Computed properties of Ca2OI2 (Cmmm)

Ca2OI2 was derived from Ba2OBr2 (Cmmm; itself a randomly generated crystal) by replacing Br by I, then replacing Ba by Ca.

How was it computed?
PBE: plane-wave DFT (VASP), gave the structure
HSE06: hybrid DFT (VASP), at the PBE geometry
MACE-MPA-0+D3(BJ): machine-learned potential, relaxed for itself
r2SCAN+D3(BJ): meta-GGA DFT (VASP), at the PBE geometry

Computing times, on virtual CPUs of a shared server
Method | k-points | One run
PBE (VASP) | 5×5×7 | 2 min on 1 CPU
r2SCAN+D3(BJ) (VASP) | 5×5×7 | 6.6 min on 1 CPU
HSE06 (VASP) | 3×3×4 | 11 min on 2 CPUs
MACE-MPA-0+D3(BJ) | n/a | under 1 s on 1 CPU
One run is the wall time to compute the 5-atom cell from scratch, at fixed geometry with those k-points, plus any analysis of its bands, orbitals and charges, which differs between methods.

A machine-learned potential finds that this structure, once disturbed, distorts and gains at least 163 meV per atom. Spin-orbit coupling is left out of the properties listed below, though the crystal holds I. The formation energy's elemental references include the I2 molecule.

Where are the atoms?
The crystal is orthorhombic (Cmmm). Its primitive cell in fractional coordinates:
a, b, c = 7.056, 7.056, 3.59 Å; α, β, γ = 90°, 90°, 127.24°
O 0.5 0.5 0
I 0.1622 0.8378 0
I 0.8378 0.1622 0
Ca 0.6213 0.3787 0.5
Ca 0.3787 0.6213 0.5

Ca has 6 I at 3.27 to 3.65 and 2 O at 2.36 Å.

What does the calculation predict?
Property | Method and value
Band gap (eV) | PBE gives 1.86, HSE06 gives 2.80, r2SCAN+D3(BJ) gives 2.27
Formation energy (eV/atom) | PBE gives −1.935, MACE-MPA-0+D3(BJ) gives −2.162
Volume per atom (Å³) | PBE gives 28.46, MACE-MPA-0+D3(BJ) gives 25.82
Highest TO phonon at Γ (cm⁻¹) | MACE-MPA-0+D3(BJ) gives 355

In PBE the gap is indirect; the valence edge is mainly I p; the conduction edge is mainly Ca d.

What is known of its stability?
At 0 K, PBE finds a vibration that is very soft or unstable.